Relaxed structures: I-42d CuInSe2(110) on I-42d CuInS2(110)

1 cell of CuInSe2(110) on 1 of CuInS2(110), with [1-11] along [1-11]; the film is strained by −4.4% and −5.0% in the plane and +4.7% along its normal. The learned potential PET-MAD placed the film on the substrate, for up to three pairs of terminations. DFT then relaxed up to 6 Å on each side of the interface, with the rest of the substrate held and the rest of the film rigid, and the same atoms of each slab alone.

The interface (23 Cu, 23 In, 24 S and 22 Se atoms), relaxed in r2SCAN+rVV10:
92
Lattice="6.7768 0 0 -2.3177 6.3681 0 0 0 60.48" pbc="T T F"
S 1.046 3.769 7.576
S 5.702 0.843 7.7
In 1.35 5.997 8.308
Cu -0.854 2.984 8.376
Cu 2.058 3.312 9.558
S 4.342 3.916 9.645
In 0.067 0.03 9.725
S 2.329 0.976 9.865
S 1.138 4.064 11.55
In 5.593 3.179 11.66
Cu 1.089 6.367 11.659
S 5.591 0.704 11.785
S 2.187 0.704 13.496
Cu 0 0 13.609
In 2.23 3.184 13.609
S 4.546 4.072 13.722
S 5.705 0.888 15.44
In 3.388 0 15.553
Cu -1.159 3.184 15.553
S 1.028 3.888 15.666
S 4.416 3.888 17.383
In 0 0 17.496
Cu 2.23 3.184 17.496
S 2.316 0.888 17.609
S 1.157 4.072 19.327
Cu 3.388 0 19.44
In -1.159 3.184 19.44
S 5.575 0.704 19.553
S 2.187 0.704 21.27
Cu 0 0 21.383
In 2.23 3.184 21.383
S 4.546 4.072 21.496
S 5.705 0.888 23.214
In 3.388 0 23.327
Cu -1.159 3.184 23.327
S 1.028 3.888 23.44
S 4.41 3.887 25.148
Cu 2.229 3.178 25.266
In -2.312 6.367 25.259
S 2.315 0.885 25.384
S 1.147 4.068 27.087
In 5.614 3.179 27.195
Cu 1.064 6.356 27.215
S 5.567 0.703 27.302
S 2.217 0.719 29.044
Cu -2.245 6.342 29.032
In 2.207 3.201 29.153
S 4.523 4.082 29.232
Se 5.743 0.869 31.023
Cu 5.472 3.246 31.074
In 3.308 0.065 31.185
Se 0.996 3.868 31.328
Se 4.438 3.882 33.153
In 6.676 0.08 33.304
Cu 2.158 3.253 33.312
Se 2.335 0.89 33.438
Se 1.172 4.072 35.311
Cu 3.311 0.062 35.443
In 5.512 3.263 35.429
Se 5.588 0.7 35.572
Se 2.195 0.691 37.442
Cu 6.694 0.057 37.574
In 2.131 3.256 37.572
Se 4.564 4.07 37.705
Se 5.721 0.887 39.584
In 3.289 0.07 39.716
Cu 5.537 3.243 39.719
Se 1.038 3.874 39.846
Se 4.424 3.875 41.727
In 6.679 0.072 41.858
Cu 2.147 3.242 41.859
Se 2.334 0.886 41.99
Se 1.173 4.071 43.87
Cu 3.307 0.059 44.004
In 5.518 3.254 44.001
Se 5.585 0.69 44.131
Se 2.195 0.691 46.013
Cu 6.694 0.057 46.145
In 2.131 3.256 46.143
Se 4.564 4.07 46.276
Se 5.745 0.872 48.155
Cu 5.579 3.24 48.249
In 3.3 0.098 48.266
Se 1.078 3.897 48.462
Se 4.367 3.793 50.226
In 4.369 6.335 50.413
Se 2.297 0.959 50.483
Cu 1.977 3.401 50.691
Cu 1.387 6.11 51.859
In -0.677 3.081 51.967
Se 5.719 0.668 52.7
Se 1.394 4.053 52.904

The strained slab of I-42d CuInSe2(110) alone (11 Cu, 11 In and 22 Se atoms), relaxed in r2SCAN+rVV10:
44
Lattice="6.7768 0 0 -2.3177 6.3681 0 0 0 35.84" pbc="T T F"
Se 1.122 3.679 6.857
Se 5.778 0.783 7.087
In 1.32 5.956 7.801
Cu -0.803 2.987 7.922
Cu 1.942 3.354 9.064
Se 4.347 3.891 9.3
In -0.002 0.109 9.372
Se 2.395 0.984 9.554
Se 1.174 4.023 11.311
Cu 3.319 0.019 11.529
In 5.504 3.237 11.514
Se 5.603 0.676 11.631
Se 2.195 0.691 13.505
Cu 6.694 0.057 13.637
In 2.131 3.256 13.635
Se 4.564 4.07 13.768
Se 5.721 0.887 15.647
In 3.289 0.07 15.778
Cu 5.537 3.243 15.781
Se 1.038 3.874 15.908
Se 4.424 3.875 17.79
In 6.679 0.072 17.92
Cu 2.147 3.242 17.922
Se 2.334 0.886 18.053
Se 1.173 4.071 19.932
Cu 3.307 0.059 20.067
In 5.518 3.254 20.064
Se 5.585 0.69 20.193
Se 2.195 0.691 22.075
Cu 6.694 0.057 22.207
In 2.131 3.256 22.205
Se 4.564 4.07 22.338
Se 5.745 0.872 24.218
In 3.3 0.098 24.329
Cu 5.579 3.24 24.312
Se 1.078 3.897 24.524
Se 4.367 3.793 26.288
Se 2.297 0.959 26.546
In 4.369 6.335 26.475
Cu 1.977 3.401 26.753
Cu 1.387 6.11 27.922
In -0.677 3.081 28.03
Se 5.719 0.668 28.762
Se 1.394 4.053 28.967
